Relaxed structures from a DFT study of the reaction 2 Bi (top layer) → Bi2(g) + a dimer vacancy (desorption of a group V dimer) at the two atoms of one dimer (bare Bi and bare Bi) on clean Ge(001)-2×1, with its top layer of Bi

They can include metastable forms and reference structures, such as a clean host or a free molecule. Learned potentials proposed many of the starting structures, and made any amorphous part.

A slab (Bi16Ge96H32), relaxed in r2SCAN+rVV10 with the first 64 atoms held:
144
Lattice="16.001 0 0 0 16.001 0 0 0 22.5" pbc="T T F"
H 2 0.829 6
H 6 0.829 6
H 10.001 0.829 6
H 14.001 0.829 6
H 2 3.171 6
H 6 3.171 6
H 10.001 3.171 6
H 14.001 3.171 6
H 2 4.829 6
H 6 4.829 6
H 10.001 4.829 6
H 14.001 4.829 6
H 2 7.171 6
H 6 7.171 6
H 10.001 7.171 6
H 14.001 7.171 6
H 2 8.83 6
H 6 8.83 6
H 10.001 8.83 6
H 14.001 8.83 6
H 2 11.172 6
H 6 11.172 6
H 10.001 11.172 6
H 14.001 11.172 6
H 2 12.83 6
H 6 12.83 6
H 10.001 12.83 6
H 14.001 12.83 6
H 2 15.172 6
H 6 15.172 6
H 10.001 15.172 6
H 14.001 15.172 6
Ge 2 2 7
Ge 6 2 7
Ge 10.001 2 7
Ge 14.001 2 7
Ge 2 6 7
Ge 6 6 7
Ge 10.001 6 7
Ge 14.001 6 7
Ge 2 10.001 7
Ge 6 10.001 7
Ge 10.001 10.001 7
Ge 14.001 10.001 7
Ge 2 14.001 7
Ge 6 14.001 7
Ge 10.001 14.001 7
Ge 14.001 14.001 7
Ge 0 2 8.414
Ge 4 2 8.414
Ge 8.001 2 8.414
Ge 12.001 2 8.414
Ge 0 6 8.414
Ge 4 6 8.414
Ge 8.001 6 8.414
Ge 12.001 6 8.414
Ge 0 10.001 8.414
Ge 4 10.001 8.414
Ge 8.001 10.001 8.414
Ge 12.001 10.001 8.414
Ge 0 14.001 8.414
Ge 4 14.001 8.414
Ge 8.001 14.001 8.414
Ge 12.001 14.001 8.414
Ge 4.024 0 9.822
Ge 7.977 0 9.822
Ge 12.024 0 9.822
Ge 15.977 0 9.822
Ge 4.024 4 9.822
Ge 7.977 4 9.822
Ge 12.024 4 9.822
Ge 15.977 4 9.822
Ge 4.024 8.001 9.823
Ge 7.977 8 9.822
Ge 12.024 8.001 9.823
Ge 15.977 8 9.822
Ge 4.024 12.001 9.822
Ge 7.977 12.001 9.822
Ge 12.024 12.001 9.822
Ge 15.977 12.001 9.822
Ge 2 0 11.173
Ge 10 0 11.172
Ge 2 4 11.172
Ge 10.001 4 11.172
Ge 2 8 11.172
Ge 10 8.001 11.172
Ge 2 12.001 11.172
Ge 10.001 12.001 11.172
Ge 6.001 0 11.298
Ge 14.001 0 11.298
Ge 6 4 11.298
Ge 14.001 4 11.298
Ge 6.001 8 11.298
Ge 14.001 8.001 11.298
Ge 6 12.001 11.298
Ge 14.001 12.001 11.298
Ge 2 2 12.552
Ge 10.001 2 12.552
Ge 2 6 12.552
Ge 10.001 6 12.552
Ge 2 10.001 12.552
Ge 10.001 10.001 12.552
Ge 2 14.001 12.552
Ge 10.001 14.001 12.552
Ge 6 2 12.752
Ge 14.001 2 12.752
Ge 6 6 12.752
Ge 14.001 6 12.752
Ge 6 10.001 12.752
Ge 14.001 10.001 12.752
Ge 6 14.001 12.752
Ge 14.001 14.001 12.752
Ge 0.099 2.002 14.056
Ge 3.901 1.998 14.056
Ge 8.1 2.002 14.056
Ge 11.902 1.998 14.056
Ge 0.099 6 14.056
Ge 3.901 6.001 14.056
Ge 8.1 6 14.056
Ge 11.902 6.001 14.056
Ge 0.099 10.003 14.056
Ge 3.901 9.998 14.056
Ge 8.1 10.003 14.056
Ge 11.902 9.998 14.056
Ge 0.099 14.001 14.056
Ge 3.901 14.001 14.056
Ge 8.1 14.001 14.056
Ge 11.902 14.002 14.056
Bi 0.445 0.001 15.847
Bi 8.446 0.001 15.847
Bi 0.446 4.001 15.849
Bi 3.555 3.999 15.847
Bi 8.446 4.001 15.849
Bi 11.556 3.999 15.847
Bi 0.446 8.002 15.847
Bi 3.555 8 15.85
Bi 8.446 8.002 15.847
Bi 0.446 12.002 15.849
Bi 3.555 12 15.847
Bi 8.447 12.002 15.849
Bi 11.556 12 15.847
Bi 3.555 -0.001 15.85
Bi 11.555 -0.001 15.85
Bi 11.555 8 15.85

A slab (Bi16Ge96H32), relaxed in r2SCAN+rVV10 with the first 64 atoms held:
144
Lattice="16.001 0 0 0 16.001 0 0 0 25" pbc="T T F"
H 2 0.829 6
H 6 0.829 6
H 10.001 0.829 6
H 14.001 0.829 6
H 2 3.171 6
H 6 3.171 6
H 10.001 3.171 6
H 14.001 3.171 6
H 2 4.829 6
H 6 4.829 6
H 10.001 4.829 6
H 14.001 4.829 6
H 2 7.171 6
H 6 7.171 6
H 10.001 7.171 6
H 14.001 7.171 6
H 2 8.83 6
H 6 8.83 6
H 10.001 8.83 6
H 14.001 8.83 6
H 2 11.172 6
H 6 11.172 6
H 10.001 11.172 6
H 14.001 11.172 6
H 2 12.83 6
H 6 12.83 6
H 10.001 12.83 6
H 14.001 12.83 6
H 2 15.172 6
H 6 15.172 6
H 10.001 15.172 6
H 14.001 15.172 6
Ge 2 2 7
Ge 6 2 7
Ge 10.001 2 7
Ge 14.001 2 7
Ge 2 6 7
Ge 6 6 7
Ge 10.001 6 7
Ge 14.001 6 7
Ge 2 10.001 7
Ge 6 10.001 7
Ge 10.001 10.001 7
Ge 14.001 10.001 7
Ge 2 14.001 7
Ge 6 14.001 7
Ge 10.001 14.001 7
Ge 14.001 14.001 7
Ge 0 2 8.414
Ge 4 2 8.414
Ge 8.001 2 8.414
Ge 12.001 2 8.414
Ge 0 6 8.414
Ge 4 6 8.414
Ge 8.001 6 8.414
Ge 12.001 6 8.414
Ge 0 10.001 8.414
Ge 4 10.001 8.414
Ge 8.001 10.001 8.414
Ge 12.001 10.001 8.414
Ge 0 14.001 8.414
Ge 4 14.001 8.414
Ge 8.001 14.001 8.414
Ge 12.001 14.001 8.414
Ge 4.022 0 9.822
Ge 7.977 -0.001 9.823
Ge 12.025 0.001 9.822
Ge 15.978 0 9.823
Ge 4.024 4.001 9.822
Ge 7.977 4 9.823
Ge 12.024 4.001 9.822
Ge 15.979 4 9.823
Ge 4.022 8.001 9.824
Ge 7.978 8 9.823
Ge 12.024 8.001 9.823
Ge 15.978 8.002 9.823
Ge 4.025 12 9.821
Ge 7.978 12 9.824
Ge 12.025 12.002 9.823
Ge 15.979 12.001 9.823
Ge 2 0 11.174
Ge 10.001 -0.001 11.172
Ge 2.001 4 11.174
Ge 10.002 4.001 11.173
Ge 1.999 8.001 11.171
Ge 10.001 8 11.174
Ge 2.001 12.002 11.172
Ge 10.001 11.999 11.173
Ge 6 0 11.299
Ge 14.001 -0.001 11.298
Ge 6.001 4 11.298
Ge 14.001 3.999 11.298
Ge 6.001 7.999 11.298
Ge 14.001 8.002 11.298
Ge 6 12.001 11.298
Ge 14.002 12.003 11.299
Ge 10.001 2 12.55
Ge 1.999 2 12.552
Ge 2.002 6.001 12.551
Ge 10.002 6.001 12.552
Ge 2 10.002 12.55
Ge 10.001 9.999 12.552
Ge 2 14.001 12.552
Ge 10.002 14 12.55
Ge 14.001 1.999 12.749
Ge 14.001 6 12.748
Ge 6 14 12.75
Ge 6 2 12.752
Ge 6 5.999 12.752
Ge 6.001 10 12.75
Ge 14.002 10.002 12.75
Ge 14.002 14.001 12.752
Ge 0.096 2.002 14.056
Ge 3.901 2 14.057
Ge 8.101 1.998 14.055
Ge 11.901 2 14.052
Ge 0.1 6.001 14.053
Ge 3.9 6.001 14.057
Ge 8.1 5.999 14.055
Ge 11.905 6 14.055
Ge 0.099 10.002 14.055
Ge 3.902 10 14.054
Ge 8.099 10.001 14.055
Ge 11.902 9.998 14.054
Ge 0.101 14.002 14.057
Ge 3.901 14 14.055
Ge 8.099 14 14.052
Ge 11.901 14 14.054
Bi 0.447 0.002 15.85
Bi 3.555 -0.001 15.848
Bi 11.553 0 15.845
Bi 0.439 4.002 15.846
Bi 3.548 4 15.847
Bi 8.452 3.999 15.847
Bi 11.56 3.999 15.846
Bi 0.445 8.002 15.846
Bi 3.553 8.002 15.847
Bi 8.447 8 15.846
Bi 11.556 7.998 15.847
Bi 0.45 12.001 15.849
Bi 3.559 11.999 15.847
Bi 8.444 12.002 15.847
Bi 11.552 11.999 15.845
Bi 8.445 15.998 15.846

A slab (Bi14Ge96H32), relaxed in r2SCAN+rVV10 with the first 64 atoms held:
142
Lattice="16.001 0 0 0 16.001 0 0 0 25" pbc="T T F"
H 2 0.829 6
H 6 0.829 6
H 10.001 0.829 6
H 14.001 0.829 6
H 2 3.171 6
H 6 3.171 6
H 10.001 3.171 6
H 14.001 3.171 6
H 2 4.829 6
H 6 4.829 6
H 10.001 4.829 6
H 14.001 4.829 6
H 2 7.171 6
H 6 7.171 6
H 10.001 7.171 6
H 14.001 7.171 6
H 2 8.83 6
H 6 8.83 6
H 10.001 8.83 6
H 14.001 8.83 6
H 2 11.172 6
H 6 11.172 6
H 10.001 11.172 6
H 14.001 11.172 6
H 2 12.83 6
H 6 12.83 6
H 10.001 12.83 6
H 14.001 12.83 6
H 2 15.172 6
H 6 15.172 6
H 10.001 15.172 6
H 14.001 15.172 6
Ge 2 2 7
Ge 6 2 7
Ge 10.001 2 7
Ge 14.001 2 7
Ge 2 6 7
Ge 6 6 7
Ge 10.001 6 7
Ge 14.001 6 7
Ge 2 10.001 7
Ge 6 10.001 7
Ge 10.001 10.001 7
Ge 14.001 10.001 7
Ge 2 14.001 7
Ge 6 14.001 7
Ge 10.001 14.001 7
Ge 14.001 14.001 7
Ge 0 2 8.414
Ge 4 2 8.414
Ge 8.001 2 8.414
Ge 12.001 2 8.414
Ge 0 6 8.414
Ge 4 6 8.414
Ge 8.001 6 8.414
Ge 12.001 6 8.414
Ge 0 10.001 8.414
Ge 4 10.001 8.414
Ge 8.001 10.001 8.414
Ge 12.001 10.001 8.414
Ge 0 14.001 8.414
Ge 4 14.001 8.414
Ge 8.001 14.001 8.414
Ge 12.001 14.001 8.414
Ge 4.036 0 9.838
Ge 12.009 0 9.849
Ge 15.963 0 9.837
Ge 4.032 4.006 9.829
Ge 7.992 4.012 9.842
Ge 12.008 4.013 9.842
Ge 15.97 4.006 9.829
Ge 0.016 8 9.781
Ge 3.984 8.001 9.782
Ge 7.932 8 9.775
Ge 12.07 8.001 9.774
Ge 4.032 11.995 9.829
Ge 7.993 11.988 9.842
Ge 12.009 11.989 9.842
Ge 15.969 11.995 9.829
Ge 7.992 0 9.85
Ge 10.001 8 10.995
Ge 1.999 0 11.174
Ge 2 4.001 11.17
Ge 9.999 4.051 11.247
Ge 1.999 8.001 11.169
Ge 5.933 8 11.216
Ge 14.068 8.002 11.214
Ge 10 11.95 11.247
Ge 2.001 12 11.17
Ge 6.022 -0.001 11.339
Ge 10.001 0 11.258
Ge 13.977 0.001 11.337
Ge 6.018 4.018 11.314
Ge 13.983 4.019 11.314
Ge 6.019 11.982 11.314
Ge 13.984 11.984 11.314
Ge 2 6.001 12.545
Ge 10.003 6.166 12.528
Ge 10.001 9.834 12.528
Ge 2 10 12.545
Ge 2 2.002 12.55
Ge 10.001 2.05 12.63
Ge 2 13.999 12.55
Ge 10.001 13.951 12.63
Ge 6.008 6.065 12.716
Ge 13.995 6.068 12.714
Ge 6.006 9.934 12.715
Ge 13.994 9.934 12.714
Ge 6.017 2.028 12.784
Ge 13.985 2.029 12.782
Ge 6.016 13.971 12.784
Ge 13.984 13.974 12.782
Ge 0.088 6.018 14.033
Ge 3.911 6.015 14.032
Ge 8.073 6.599 13.987
Ge 11.931 6.603 13.987
Ge 8.072 9.4 13.987
Ge 11.93 9.4 13.987
Ge 0.088 9.985 14.032
Ge 3.911 9.985 14.033
Ge 0.1 2.007 14.058
Ge 3.899 2.007 14.058
Ge 8.096 2.165 14.14
Ge 11.906 2.168 14.14
Ge 8.096 13.834 14.141
Ge 11.906 13.835 14.14
Ge 0.1 13.996 14.057
Ge 3.899 13.992 14.059
Bi 0.448 0.001 15.845
Bi 3.555 0 15.845
Bi 0.443 4.022 15.832
Bi 3.551 4.02 15.834
Bi 8.463 4.448 15.798
Bi 11.541 4.451 15.796
Bi 0.459 8.002 15.836
Bi 3.547 8 15.837
Bi 8.463 11.55 15.797
Bi 11.542 11.553 15.797
Bi 0.44 11.981 15.832
Bi 3.548 11.979 15.834
Bi 8.459 -0.001 15.878
Bi 11.544 0.001 15.876
